Relaxed surfaces of VSc3O6 (Ia-3)

Miller indices refer to the conventional cell with roughly a = 9.7 Å. A slab's termination, or an adsorbate's site, needn't be the most stable one. Unless it was free, the lattice is the bulk crystal's, which may come from another functional.

A (111) slab (96 O, 48 Sc and 16 V atoms), relaxed in r2SCAN:
160
Lattice="13.7076 0 0 -6.815 11.9545 0 0 0 25.3364" pbc="T T F"
O -0.046 2.017 7.508
O -5.272 11.158 7.503
O 5.247 11.186 7.484
O 3.425 1.924 7.831
O 10.361 2.278 7.787
O 6.621 8.175 7.77
O 6.576 2.109 7.907
O 8.635 4.94 7.933
O 5.183 5.314 7.901
O -2.028 4.94 8.022
O 3.684 7.956 8.008
O -1.772 11.414 8.032
V -0.064 0.141 8.281
Sc 8.51 2.855 8.278
Sc 4.851 3.268 8.273
Sc 7.032 6.275 8.264
Sc 10.588 0.306 8.369
Sc 1.614 2.718 8.401
Sc 8.203 9.346 8.37
Sc 3.11 0.01 8.544
V 6.691 0.268 8.541
Sc -1.553 2.972 8.535
V 3.538 6.141 8.533
Sc 5.117 9.397 8.505
V 10.165 5.961 8.554
Sc -0.408 5.924 8.817
Sc 2.023 8.896 8.793
Sc -1.714 9.5 8.805
O 0.321 10.062 8.846
O 1.442 6.841 8.873
O -1.877 7.435 8.869
O 8.58 0.796 9.042
O 3.034 4.24 9.032
O 8.803 7.366 9.02
O 3.335 10.41 9.201
O 0.233 4.011 9.315
O -3.704 9.887 9.306
O 1.448 1.031 9.469
O 12.113 1.01 9.46
O 6.829 10.298 9.461
O 6.742 6.007 10.239
O 5.311 3.197 10.253
O 8.358 3.269 10.269
O 6.471 0.229 10.539
O 3.608 6.364 10.528
O 10.305 5.818 10.565
O 3.677 0.087 10.739
O 11.754 3.401 10.678
O 4.876 8.873 10.705
O -0.372 6.095 10.83
O 1.866 8.849 10.807
O -1.556 9.363 10.795
Sc 3.616 4.296 11.048
Sc 8.52 6.848 11.042
Sc 8.237 1.279 11.063
Sc 1.639 6.781 11.074
Sc -2.04 7.331 11.068
Sc 0.286 10.266 11.063
V -0.084 4.094 11.282
V 6.794 4.148 11.265
V 3.441 10.108 11.27
V -3.475 10.167 11.268
Sc 1.906 0.974 11.464
Sc 5.043 1.45 11.476
Sc 11.945 1.474 11.457
Sc 9.978 3.959 11.476
Sc 5.347 7.018 11.464
Sc 6.526 9.985 11.462
O 0.213 2.192 11.719
O 4.938 11.34 11.731
O -3.784 8.205 11.825
O -5.365 10.914 11.765
O 1.93 11.348 11.818
O 1.806 4.868 11.87
O 3.286 2.49 11.965
O 9.943 1.914 12.073
O 7.131 8.021 12.052
O 5.268 4.999 12.242
O 8.279 5.071 12.244
O 6.823 2.295 12.27
O -1.542 7.217 13.092
O 1.47 7.288 13.094
O -0.085 9.992 13.067
O -0.393 4.267 13.284
O -3.205 10.373 13.264
O 3.451 9.797 13.371
O 4.807 0.939 13.518
O 10.522 4.082 13.511
O 4.932 7.419 13.467
O 1.799 0.948 13.605
O 12.102 1.373 13.571
O 6.525 10.095 13.617
Sc 0.212 2.303 13.874
Sc 1.391 5.27 13.872
Sc -3.24 8.329 13.86
Sc -5.208 10.814 13.88
Sc 1.694 10.837 13.86
Sc 4.832 11.313 13.873
V 10.213 2.12 14.068
V 3.297 2.179 14.066
V -0.057 8.14 14.071
V 6.822 8.194 14.054
Sc 6.451 2.021 14.273
Sc 8.777 4.956 14.268
Sc -1.782 5.439 14.294
Sc 5.099 5.507 14.263
Sc 3.122 7.991 14.289
Sc -1.5 11.008 14.273
O 8.293 2.924 14.542
O 4.871 3.438 14.529
O 7.109 6.193 14.506
O 9.876 0.245 14.597
O 1.862 3.415 14.631
O -5.017 8.886 14.658
O 7.081 0.104 14.797
O 3.129 5.924 14.808
O -3.568 6.47 14.771
O -0.004 6.28 15.097
O -1.62 9.018 15.067
O 1.426 9.091 15.083
O -0.091 1.989 15.875
O -5.375 11.277 15.877
O 5.289 11.257 15.867
O 10.442 2.4 16.03
O 6.504 8.277 16.021
O 3.403 1.877 16.135
O -2.065 4.921 16.316
O 3.703 8.047 16.305
O -1.842 11.491 16.295
O 6.416 2.226 16.49
Sc 8.451 2.787 16.531
Sc 4.714 3.391 16.543
O 8.614 4.852 16.468
O 5.296 5.446 16.463
Sc 7.146 6.364 16.52
V 6.861 0.065 16.796
Sc 10.442 0.323 16.792
Sc 1.62 2.89 16.831
V 3.2 6.146 16.804
V -3.427 6.327 16.783
Sc 8.29 9.315 16.801
Sc 5.123 9.569 16.936
Sc 2.965 0.027 16.967
Sc -1.466 2.941 16.966
V -0.091 0.192 17.056
Sc -0.294 6.012 17.072
Sc 1.887 9.019 17.064
Sc -1.773 9.433 17.059
O 8.51 0.874 17.304
O 3.054 4.331 17.328
O 8.766 7.348 17.314
O 1.554 6.973 17.436
O -1.898 7.348 17.403
O 0.162 10.178 17.43
O -3.623 10.009 17.549
O 3.312 10.363 17.505
O 0.117 4.112 17.566
O 12.01 1.129 17.833
O 6.784 10.271 17.828
O 1.491 1.102 17.852

A (332) slab (120 O, 60 Sc and 20 V atoms), relaxed in r2SCAN with the first 84 atoms held:
200
Lattice="13.7076 0 0 0.0388 16.212 0 0 0 26.1963" pbc="T T F"
Sc 5.073 4.138 11.008
Sc 11.926 4.138 11.008
O 11.719 15.747 11.043
O 5.284 16.185 11.019
Sc 7.044 0.975 11.129
Sc 1.899 3.698 11.083
O 0.199 4.908 11.108
O 5.24 7.759 11.15
O 8.273 7.853 11.142
O 13.602 12.854 11.09
O 8.686 15.802 11.12
O 10.499 13.227 11.207
O 3.302 5.238 11.319
V 3.349 0.862 11.37
V 10.203 0.862 11.37
O 3.435 12.699 11.422
O 9.946 4.71 11.533
Sc 13.362 0.75 11.612
O 11.759 2.135 11.62
O 12.172 10.084 11.598
O 1.498 10.178 11.591
O 6.539 13.029 11.632
O 1.454 1.751 11.721
O 8.726 2.19 11.697
O 6.843 5.083 11.65
Sc 1.665 13.799 11.733
Sc 8.519 13.799 11.733
Sc 4.839 14.239 11.657
O 4.9 10.347 11.95
Sc 12.199 14.023 12.118
Sc 10.49 11.3 12.164
O 3.068 15.276 12.246
O 13.329 7.233 12.276
V 6.796 11.188 12.405
V 13.649 11.188 12.405
O 0.262 15.142 12.535
O 10.524 7.099 12.565
Sc 3.101 11.075 12.647
Sc 1.393 8.352 12.693
O 8.691 12.028 12.861
O 4.827 3.973 13.114
O 12.099 4.412 13.09
Sc 5.073 8.576 13.078
Sc 11.926 8.576 13.078
O 6.71 1.08 13.161
O 1.794 4.028 13.191
Sc 0.19 5.413 13.199
Sc 8.752 8.137 13.154
O 7.052 9.347 13.179
O 12.094 12.197 13.22
O 1.419 12.291 13.213
O 3.606 1.453 13.278
V 3.349 5.301 13.441
V 10.203 5.301 13.441
O 10.156 9.676 13.389
O 10.25 0.925 13.492
O 3.093 9.148 13.604
O 13.354 1.255 13.703
Sc 11.654 2.465 13.728
Sc 6.509 5.188 13.682
O 4.905 6.573 13.691
O 13.697 9.521 13.72
O 5.318 14.522 13.668
O 8.352 14.616 13.661
Sc 1.626 2.025 13.803
Sc 8.48 2.025 13.803
O 8.307 6.19 13.791
O 1.872 6.628 13.768
O 11.754 14.786 14.02
Sc 5.306 2.25 14.189
Sc 3.636 15.738 14.235
O 9.883 3.503 14.317
O 6.475 11.672 14.346
V 6.796 15.626 14.476
V 13.649 15.626 14.476
O 7.077 3.368 14.606
O 3.67 11.537 14.635
Sc 9.955 15.513 14.717
Sc 8.247 12.79 14.763
O 1.799 0.254 14.932
Sc 5.073 13.014 15.148
Sc 11.926 13.014 15.148
O 11.681 8.411 15.184
O 5.245 8.85 15.16
O 1.487 1.147 7.512
O 12.086 1.174 7.525
O 4.993 1.607 7.976
Sc 10.611 2.33 8.237
O 13.457 14.454 8.238
V 13.655 2.161 8.388
O 8.556 2.9 8.432
Sc 2.999 2.067 8.527
V 6.812 2.188 8.467
O 10.515 14.339 8.501
Sc 1.332 15.666 8.609
Sc 11.965 15.774 8.821
O 7.085 0.272 8.937
O 12.065 11.709 8.873
O 6.791 8.456 9.042
O 1.794 11.365 8.978
Sc 5.09 15.969 9.03
O 1.417 3.224 9.083
O 12.095 3.252 9.094
O 4.833 11.398 9.051
Sc 0.192 12.692 9.098
Sc 8.876 15.372 9.121
O 10.153 0.734 9.294
O 3.525 8.731 9.251
V 10.434 12.597 9.335
O 10.285 8.416 9.398
O 13.452 8.607 9.425
V 3.312 12.456 9.414
O 3.079 0.242 9.47
O 8.398 5.768 9.546
O 4.967 13.983 9.474
O 13.68 0.564 9.601
O 5.253 5.637 9.561
Sc 11.748 9.741 9.613
O 8.269 13.453 9.577
O 1.95 13.93 9.631
Sc 1.66 9.345 9.695
Sc 6.458 12.482 9.667
Sc 8.461 9.282 9.779
Sc 5.297 9.533 9.919
O 11.862 6.071 10.048
O 6.505 2.758 10.213
V 6.794 6.717 10.176
Sc 3.727 6.888 10.17
O 9.891 10.896 10.168
V 13.537 6.797 10.377
O 3.691 2.614 10.514
Sc 8.274 4.043 10.53
Sc 9.99 6.677 10.488
O 7.097 10.726 10.489
O 1.77 7.531 10.785
O 13.595 5.406 15.234
Sc 1.935 12.518 15.196
O 5.198 0.418 15.307
O 8.215 0.516 15.309
Sc 7.051 9.808 15.27
O 0.232 13.751 15.257
O 10.432 5.881 15.357
O 8.574 8.371 15.358
O 3.291 14.106 15.449
O 3.419 5.316 15.519
V 3.371 9.63 15.585
V 10.21 9.681 15.583
O 9.966 13.566 15.608
O 1.447 2.798 15.71
O 12.106 2.761 15.709
Sc 4.727 6.873 15.684
O 6.438 5.739 15.841
Sc 8.463 6.355 15.791
Sc 13.363 9.541 15.809
O 1.493 10.571 15.845
O 8.716 11.068 15.76
O 11.796 11.055 15.788
O 6.864 13.985 15.809
Sc 1.619 6.441 15.972
O 4.965 3.057 16.107
Sc 12.247 6.533 16.177
O 3.05 7.897 16.247
Sc 10.436 3.945 16.417
O 13.351 16.069 16.39
V 6.864 3.724 16.536
O 0.142 7.758 16.539
Sc 2.962 3.674 16.677
V 13.616 3.858 16.709
O 10.549 15.933 16.681
Sc 1.393 1.042 16.943
O 8.517 4.585 16.886
Sc 11.934 1.315 17.065
Sc 5.042 1.212 17.203
O 4.823 12.865 17.194
Sc 0.269 14.293 17.199
Sc 8.695 0.818 17.278
O 1.484 4.881 17.341
O 12.015 4.894 17.325
O 6.763 10.015 17.293
O 12.121 13.424 17.319
O 1.828 12.842 17.377
V 3.408 14.345 17.45
O 6.97 1.991 17.473
O 10.125 2.195 17.49
O 10.19 9.853 17.533
V 10.087 14.16 17.515
O 3.184 1.829 17.599
O 3.595 10.316 17.567
O 13.603 2.137 17.813
Sc 1.661 10.901 17.77
Sc 8.526 11.05 17.792
Sc 11.628 11.356 17.766
Sc 6.594 14.103 17.806
O 1.911 15.398 17.821
O 13.429 10.503 17.944
O 4.96 15.413 17.912
Sc 5.381 11.14 18.032
O 8.418 15.081 18.011
O 9.893 12.456 18.316
O 6.978 12.295 18.625

A (332) slab (120 O, 60 Sc and 20 V atoms), relaxed in r2SCAN with the first 80 atoms held:
200
Lattice="13.7076 0 0 0.0388 16.212 0 0 0 25.8825" pbc="T T F"
O 3.67 2.661 10.995
O 7.116 10.703 10.965
Sc 8.247 3.913 11.123
Sc 9.955 6.637 11.077
O 1.838 7.589 11.291
Sc 5.073 4.138 11.508
Sc 11.926 4.138 11.508
O 11.719 15.747 11.544
O 5.284 16.185 11.52
Sc 7.044 0.975 11.629
Sc 1.899 3.698 11.583
O 0.199 4.908 11.609
O 8.273 7.853 11.643
O 13.602 12.854 11.591
O 8.686 15.802 11.621
O 5.24 7.759 11.65
O 10.499 13.227 11.708
O 3.302 5.238 11.819
V 3.349 0.862 11.871
V 10.203 0.862 11.871
O 3.435 12.699 11.922
O 9.946 4.71 12.034
Sc 13.362 0.75 12.112
O 11.759 2.135 12.121
O 12.172 10.084 12.098
O 1.498 10.178 12.091
O 6.539 13.029 12.133
O 1.454 1.751 12.221
O 8.726 2.19 12.197
O 6.843 5.083 12.15
Sc 1.665 13.799 12.233
Sc 8.519 13.799 12.233
Sc 4.839 14.239 12.158
O 4.9 10.347 12.45
Sc 12.199 14.023 12.619
Sc 10.49 11.3 12.665
O 3.068 15.276 12.747
O 13.329 7.233 12.776
V 6.796 11.188 12.906
V 13.649 11.188 12.906
O 0.262 15.142 13.035
O 10.524 7.099 13.065
Sc 3.101 11.075 13.147
Sc 1.393 8.352 13.193
O 8.691 12.028 13.362
O 4.827 3.973 13.614
O 12.099 4.412 13.59
Sc 5.073 8.576 13.578
Sc 11.926 8.576 13.578
O 6.71 1.08 13.661
O 1.794 4.028 13.691
Sc 0.19 5.413 13.7
Sc 8.752 8.137 13.654
O 7.052 9.347 13.679
O 12.094 12.197 13.72
O 1.419 12.291 13.713
O 3.606 1.453 13.778
V 3.349 5.301 13.941
V 10.203 5.301 13.941
O 10.156 9.676 13.89
O 10.25 0.925 13.992
O 3.093 9.148 14.104
O 13.354 1.255 14.203
Sc 11.654 2.465 14.228
Sc 6.509 5.188 14.182
O 4.905 6.573 14.191
O 13.697 9.521 14.221
O 5.318 14.522 14.169
O 8.352 14.616 14.161
Sc 1.626 2.025 14.304
Sc 8.48 2.025 14.304
O 8.307 6.19 14.292
O 1.872 6.628 14.268
O 11.754 14.786 14.52
Sc 5.306 2.25 14.689
Sc 3.636 15.738 14.735
O 9.883 3.503 14.817
O 6.475 11.672 14.846
V 6.796 15.626 14.976
V 13.649 15.626 14.976
O 13.651 3.893 7.494
O 10.419 4.373 7.729
O 3.41 3.744 7.765
O 6.608 4.022 7.808
O 1.53 1.136 7.978
O 12.067 1.19 7.954
Sc 4.744 5.069 8.131
Sc 8.512 4.69 8.203
Sc 1.627 4.805 8.242
O 5.025 1.503 8.448
Sc 12.28 5.015 8.503
V 13.682 2.228 8.587
Sc 10.652 2.413 8.613
O 3.174 6.196 8.595
V 6.661 2.307 8.801
O 13.456 14.507 8.777
Sc 3.06 2.117 8.923
O 0.264 6.081 9.002
O 10.523 14.365 9.012
O 8.629 3.01 9.21
Sc 1.335 15.741 9.163
Sc 11.973 15.845 9.313
O 12.044 11.73 9.378
O 7.124 0.37 9.46
O 1.79 11.399 9.462
Sc 5.11 15.966 9.544
O 1.451 3.309 9.591
O 12.136 3.302 9.61
O 6.799 8.346 9.559
O 4.852 11.409 9.562
Sc 0.185 12.736 9.598
Sc 8.883 15.437 9.62
O 10.151 0.79 9.77
O 3.542 8.865 9.803
V 10.413 12.645 9.826
O 8.392 5.704 9.91
O 10.277 8.368 9.92
V 3.31 12.478 9.911
O 3.111 0.229 9.984
O 5.344 5.561 9.98
O 13.435 8.688 9.998
O 4.99 13.975 9.975
O 13.654 0.683 10.071
Sc 11.741 9.769 10.125
O 8.283 13.464 10.072
O 1.953 13.941 10.135
Sc 1.659 9.405 10.194
Sc 6.466 12.498 10.159
O 11.712 5.905 10.346
Sc 8.5 9.294 10.283
Sc 3.58 6.891 10.486
Sc 5.275 9.558 10.463
O 6.488 2.757 10.746
V 6.763 6.808 10.738
V 13.644 6.798 10.741
O 9.882 10.877 10.673
O 7.092 3.392 15.03
Sc 9.972 15.517 15.14
O 3.686 11.498 15.172
Sc 8.261 12.745 15.282
O 1.808 0.229 15.415
O 13.607 5.435 15.738
O 11.619 8.395 15.672
Sc 7.114 9.849 15.663
Sc 5.06 12.976 15.725
O 5.204 0.447 15.809
O 8.219 0.532 15.806
O 10.432 5.888 15.834
O 8.6 8.394 15.842
O 5.307 8.911 15.751
Sc 1.907 12.452 15.842
Sc 11.931 12.958 15.77
O 0.186 13.719 15.804
V 10.277 9.844 15.897
O 3.321 14.078 15.936
O 3.417 5.373 16.031
V 3.219 9.651 16.002
O 9.955 13.566 16.145
O 1.458 2.827 16.195
O 12.119 2.809 16.2
Sc 4.724 6.899 16.193
Sc 13.403 9.574 16.219
O 8.741 10.985 16.234
O 6.444 5.772 16.33
Sc 8.472 6.361 16.282
O 11.775 10.951 16.316
O 6.886 14.02 16.266
O 1.533 10.475 16.36
Sc 1.625 6.495 16.494
O 4.979 3.122 16.58
Sc 12.246 6.556 16.658
O 3.085 7.961 16.828
Sc 10.444 3.967 16.921
O 13.358 16.131 16.874
V 6.866 3.745 16.994
O 0.113 7.808 17.036
O 10.548 16.039 17.107
Sc 2.956 3.714 17.167
V 13.631 3.894 17.203
Sc 1.411 1.053 17.436
O 8.521 4.614 17.368
Sc 11.985 1.373 17.558
Sc 5.025 1.274 17.702
Sc 8.677 0.867 17.772
O 1.483 4.932 17.834
O 12.005 4.936 17.823
O 1.858 12.993 17.826
O 4.972 13 17.782
Sc 0.297 14.316 17.756
O 6.985 2.043 17.946
O 12.01 13.696 17.867
V 10.235 14.394 17.871
O 10.13 2.217 17.986
V 3.321 14.234 17.955
O 3.185 1.906 18.096
Sc 6.452 14.313 18.171
O 13.625 2.206 18.306
O 1.917 15.484 18.326
O 5.004 15.571 18.408
O 8.464 15.061 18.513

A (110) slab (48 O, 24 Sc and 8 V atoms), relaxed in r2SCAN with the first 33 atoms held:
80
Lattice="8.4237 0 0 -2.7293 7.9693 0 0 0 27.4599" pbc="T T F"
O -0.314 2.061 11.131
V -1.302 3.94 11.188
O 6.134 5.818 11.246
V 1.546 7.924 11.188
O 6.273 0.075 11.5
Sc 1.704 1.792 11.455
O 3.853 1.905 11.454
Sc -1.058 6.775 12.648
O 6.133 2.997 12.667
O -0.309 4.778 12.743
O 3.833 5.117 12.719
Sc 7.314 1.244 12.902
Sc 1.737 5.228 12.902
O 0.931 0.695 13.136
O 1.974 3.147 13.061
O 0.953 7.175 13.085
Sc 4.107 3.085 13.156
Sc 6.92 4.084 14.349
O 3.816 7.85 14.304
O -2.092 6.153 14.35
O 3.6 1.61 14.557
V 1.502 1.936 14.615
V 4.35 5.921 14.615
O -0.595 2.262 14.673
O 4.883 3.992 14.927
O 2.368 5.688 14.88
Sc 1.779 7.757 14.881
Sc 7.322 0.787 16.074
O 2.073 3.177 16.094
O -0.677 4.666 16.146
O 1.031 0.725 16.169
Sc 4.115 2.628 16.329
Sc -1.462 6.613 16.329
O 0.937 3.826 7.473
O 3.495 2.096 7.551
Sc 3.946 0.134 7.706
O 6.095 5.315 7.709
O 2.448 6.388 7.698
V 1.481 2.017 7.905
V 4.345 5.971 7.983
O -0.458 1.771 8.093
Sc -1.01 3.779 8.075
O -0.702 7.952 8.058
Sc 1.742 4.859 9.058
O 4.867 0.687 9.345
O 4.916 7.2 9.269
O 3.816 4.74 9.378
Sc -1.489 6.63 9.394
Sc 4.093 2.667 9.452
O -0.31 4.905 9.63
Sc 6.91 1.148 9.708
O 2 2.816 9.677
O 6.136 3.097 9.668
O 1.951 5.983 10.9
O -0.47 7.799 10.857
Sc 4.107 6.103 10.981
O 4.859 6.718 16.535
O 0.58 7.057 16.494
O 5.287 0.885 16.553
Sc 1.334 5.089 16.558
O 7.622 2.017 17.702
O 5.135 3.843 17.728
Sc 1.339 2.115 17.77
O 2.565 6.103 17.987
O 3.326 1.83 18.11
V -1.249 3.945 18.094
V 1.58 7.962 18.137
O -1.665 5.917 18.301
O 0.808 4.065 18.408
Sc 4.585 5.804 18.408
O 5.37 0.894 19.432
Sc 4.634 2.85 19.401
O 1.013 1.182 19.562
Sc 7.328 1.267 19.572
Sc 1.794 5.284 19.6
O 0.613 6.939 19.676
O 6.671 3.238 19.826
O 4.999 7.189 19.834
Sc -1.388 7.255 19.771
O 3.589 4.493 19.933

A (100) slab (72 O, 36 Sc and 12 V atoms), relaxed in r2SCAN:
120
Lattice="9.6653 0 0 0 9.7947 0 0 0 31.7333" pbc="T T F"
O 3.779 1.383 7.629
O 8.611 8.411 7.628
Sc 2.41 0.601 8.738
Sc 7.243 9.194 8.738
Sc 4.762 2.329 8.996
Sc 9.595 7.465 8.996
O 6.443 1.085 9.62
O 1.611 8.709 9.62
O 3.367 3.675 9.721
O 8.199 6.119 9.721
O 1.073 1.651 9.768
O 5.905 8.144 9.768
O 3.692 1.099 10.24
O 6.024 3.608 10.189
O 1.191 6.187 10.189
O 8.524 8.696 10.24
Sc 0.365 0.127 11.002
V 2.39 2.543 10.977
Sc 4.517 4.697 11.015
Sc 9.35 5.098 11.016
V 7.222 7.251 10.977
Sc 5.197 9.668 11.002
V 7.089 2.381 11.05
V 2.256 7.414 11.05
O 8.472 1.1 11.907
O 1.14 3.886 11.901
O 5.972 5.909 11.901
O 3.64 8.694 11.907
O 8.118 3.725 12.143
O 3.286 6.07 12.143
O 5.853 1.43 12.312
O 3.78 3.364 12.337
O 8.612 6.431 12.337
O 1.021 8.365 12.313
O 1.525 1.249 12.374
O 6.357 8.546 12.374
Sc 9.644 2.493 13.04
Sc 4.811 7.302 13.04
Sc 7.261 0.332 13.438
Sc 2.401 4.551 13.41
Sc 7.234 5.244 13.411
Sc 2.428 9.463 13.438
Sc 4.843 2.428 13.84
Sc 0.011 7.367 13.841
O 6.404 3.692 14.522
O 1.571 6.103 14.522
O 3.31 1.193 14.553
O 8.628 1.506 14.567
O 1.048 3.419 14.566
O 5.881 6.376 14.566
O 3.796 8.289 14.567
O 8.143 8.602 14.553
O 6.032 1.106 15.011
O 3.665 3.794 14.998
O 8.498 6.001 14.998
O 1.2 8.689 15.011
Sc 4.485 0 15.867
Sc 9.318 0 15.867
V 2.434 2.453 15.868
V 7.266 2.453 15.865
Sc 0.37 4.897 15.867
Sc 5.203 4.897 15.867
V 2.434 7.342 15.865
V 7.266 7.342 15.868
O 1.2 1.106 16.723
O 8.498 3.794 16.735
O 3.665 6.001 16.735
O 6.032 8.689 16.723
O 8.143 1.193 17.181
O 3.796 1.506 17.166
O 5.881 3.419 17.167
O 1.571 3.692 17.211
O 6.404 6.103 17.211
O 1.048 6.376 17.167
O 8.628 8.289 17.166
O 3.31 8.602 17.181
Sc 0.011 2.428 17.893
Sc 4.843 7.367 17.893
Sc 2.428 0.332 18.295
Sc 7.234 4.551 18.323
Sc 2.401 5.244 18.323
Sc 7.261 9.463 18.295
Sc 4.811 2.493 18.693
Sc 9.644 7.302 18.693
O 6.357 1.249 19.36
O 1.021 1.43 19.421
O 8.612 3.364 19.396
O 3.78 6.431 19.396
O 5.853 8.365 19.421
O 1.524 8.546 19.36
O 3.286 3.725 19.591
O 8.118 6.07 19.591
O 3.64 1.1 19.826
O 5.972 3.886 19.832
O 1.14 5.909 19.832
O 8.472 8.694 19.826
Sc 5.197 0.127 20.731
V 2.256 2.381 20.683
Sc 9.35 4.697 20.718
Sc 4.517 5.098 20.718
V 7.089 7.414 20.683
Sc 0.365 9.668 20.731
V 7.222 2.543 20.757
V 2.39 7.251 20.757
O 8.525 1.099 21.493
O 1.191 3.608 21.544
O 6.024 6.187 21.544
O 3.692 8.696 21.493
O 5.905 1.651 21.966
O 8.199 3.675 22.012
O 3.367 6.119 22.012
O 1.073 8.144 21.966
O 1.611 1.085 22.113
O 6.443 8.709 22.113
Sc 9.595 2.329 22.737
Sc 4.762 7.465 22.737
Sc 7.243 0.601 22.996
Sc 2.41 9.194 22.996
O 8.611 1.383 24.105
O 3.779 8.411 24.105

A (210) slab (120 O, 60 Sc and 20 V atoms), relaxed in r2SCAN:
200
Lattice="9.7947 0 0 0 21.6368 0 0 0 26.8349" pbc="T T F"
O 6.176 3.4 7.596
O 8.517 14.219 7.596
O 1.492 8.849 7.804
O 3.405 19.667 7.804
Sc 0.238 7.275 8.088
Sc 4.659 18.094 8.088
O 5.951 0.27 8.412
Sc 7.15 1.915 8.389
O 8.741 11.088 8.412
Sc 7.542 12.733 8.389
O 8.695 5.774 8.553
O 5.997 16.593 8.552
O 1.495 5.938 8.732
O 3.402 16.757 8.731
O 8.506 0.359 8.917
O 6.186 11.177 8.917
Sc 5.318 4.116 9.137
Sc 9.374 14.934 9.137
V 2.417 9.265 9.216
V 7.429 9.83 9.25
V 2.48 20.083 9.216
V 7.263 20.649 9.25
Sc 0.306 4.352 9.278
Sc 4.591 15.171 9.278
O 8.907 8.284 9.398
O 5.785 19.102 9.398
O 1.451 2.643 9.554
O 3.446 13.461 9.554
O 8.552 3.017 9.662
O 3.437 7.806 9.682
O 6.14 13.835 9.661
O 1.46 18.624 9.682
O 6.284 8.336 9.782
O 8.408 19.155 9.781
Sc 7.501 6.722 9.875
Sc 7.191 17.54 9.875
Sc 4.934 0.661 10.081
O 5.995 2.432 10.05
Sc 9.758 11.479 10.081
O 8.697 13.251 10.05
Sc 9.774 1.309 10.244
Sc 4.919 12.127 10.244
O 3.706 4.531 10.336
O 1.192 15.348 10.336
O 3.842 10.35 10.367
O 1.056 21.168 10.367
O 6.385 5.089 10.533
Sc 2.494 6.229 10.503
O 8.307 15.907 10.533
Sc 2.404 17.048 10.503
O 1.235 9.928 10.61
O 3.663 20.747 10.61
O 8.37 10.366 10.967
O 6.322 21.184 10.967
O 1.092 4.72 11.118
Sc 4.666 8.581 11.096
O 3.806 15.539 11.117
Sc 0.231 19.399 11.096
V 2.387 3.142 11.18
V 2.51 13.96 11.18
V 7.391 3.194 11.251
V 7.301 14.013 11.251
Sc 9.504 8.617 11.358
Sc 5.188 19.436 11.358
O 3.734 1.672 11.46
O 1.162 12.49 11.46
O 8.34 6.897 11.681
O 6.352 17.716 11.681
O 8.252 1.396 11.796
O 6.44 12.215 11.796
O 1.213 7.342 11.864
O 3.685 18.16 11.864
Sc 2.358 0.098 11.994
O 1.116 1.722 12.041
Sc 2.54 10.917 11.994
O 3.781 12.542 12.041
Sc 4.872 5.018 12.105
O 3.801 6.755 12.102
Sc 0.026 15.837 12.105
O 1.096 17.573 12.102
O 8.687 3.931 12.563
Sc 0.029 5.708 12.58
O 6.131 8.9 12.597
O 6.005 14.75 12.563
Sc 4.868 16.527 12.58
O 8.561 19.719 12.597
Sc 7.354 10.619 12.731
Sc 7.338 21.437 12.731
O 6.053 3.387 12.782
O 3.433 9.276 12.804
O 8.639 14.206 12.782
O 1.464 20.094 12.804
O 3.338 3.845 12.972
O 1.559 14.663 12.973
O 8.688 9.017 13.283
O 6.004 19.836 13.283
Sc 4.46 2.11 13.418
Sc 9.422 2.11 13.417
V 2.449 7.519 13.417
V 7.346 7.519 13.417
Sc 0.437 12.928 13.417
Sc 5.27 12.928 13.418
V 2.449 18.337 13.417
V 7.346 18.337 13.417
O 6.004 6.02 13.552
O 8.688 16.839 13.552
O 3.338 0.375 13.862
O 1.559 11.193 13.862
O 1.464 5.762 14.031
O 3.433 16.581 14.03
O 6.053 0.832 14.053
Sc 7.338 4.419 14.104
O 8.639 11.65 14.053
Sc 7.354 15.237 14.104
O 8.561 6.137 14.238
O 6.131 16.956 14.238
O 8.687 0.288 14.272
Sc 4.868 9.33 14.255
O 6.005 11.106 14.272
Sc 0.029 20.148 14.255
O 1.096 8.283 14.733
Sc 0.026 10.019 14.73
O 3.801 19.101 14.733
Sc 4.872 20.838 14.73
O 1.116 2.496 14.794
Sc 2.358 4.121 14.841
O 3.782 13.315 14.794
Sc 2.54 14.939 14.841
O 8.252 2.823 15.039
O 3.685 7.696 14.971
O 6.441 13.642 15.039
O 1.213 18.514 14.971
O 6.352 8.14 15.154
O 8.34 18.959 15.154
O 3.735 2.548 15.375
O 1.163 13.366 15.375
Sc 5.188 6.42 15.477
Sc 9.504 17.239 15.477
V 7.391 1.025 15.584
V 7.301 11.843 15.584
V 2.387 1.077 15.655
Sc 0.231 6.457 15.739
O 3.806 10.317 15.717
V 2.51 11.896 15.655
Sc 4.666 17.275 15.739
O 1.091 21.135 15.718
O 6.322 4.672 15.868
O 8.37 15.49 15.868
O 3.663 5.109 16.225
O 1.235 15.928 16.225
Sc 2.403 8.808 16.332
O 8.307 9.949 16.302
Sc 2.494 19.627 16.332
O 6.385 20.767 16.302
O 1.055 4.688 16.468
O 1.192 10.507 16.499
O 3.842 15.506 16.468
O 3.705 21.326 16.499
Sc 9.774 2.911 16.591
Sc 4.918 13.729 16.591
O 5.995 1.787 16.785
Sc 4.934 3.559 16.753
O 8.697 12.605 16.785
Sc 9.758 14.377 16.754
Sc 7.191 8.316 16.96
Sc 7.501 19.134 16.96
O 8.408 6.702 17.053
O 6.284 17.52 17.054
O 8.552 1.202 17.173
O 1.46 7.232 17.153
O 6.14 12.021 17.173
O 3.437 18.051 17.153
O 1.451 1.576 17.281
O 3.446 12.395 17.281
O 5.785 6.754 17.437
O 8.907 17.572 17.437
V 7.263 5.208 17.585
V 2.48 5.773 17.619
Sc 4.591 10.685 17.557
V 7.429 16.026 17.585
V 2.417 16.591 17.619
Sc 0.306 21.504 17.557
Sc 5.318 0.104 17.698
Sc 9.374 10.922 17.698
O 8.506 3.86 17.918
O 6.186 14.679 17.918
O 3.402 9.1 18.103
O 1.495 19.918 18.104
O 5.997 9.264 18.282
O 8.695 20.082 18.283
Sc 7.15 2.304 18.446
O 5.951 3.95 18.423
Sc 7.542 13.122 18.446
O 8.741 14.768 18.423
Sc 4.659 7.763 18.747
Sc 0.238 18.581 18.747
O 3.405 6.189 19.031
O 1.493 17.007 19.03
O 6.175 0.819 19.238
O 8.517 11.637 19.238
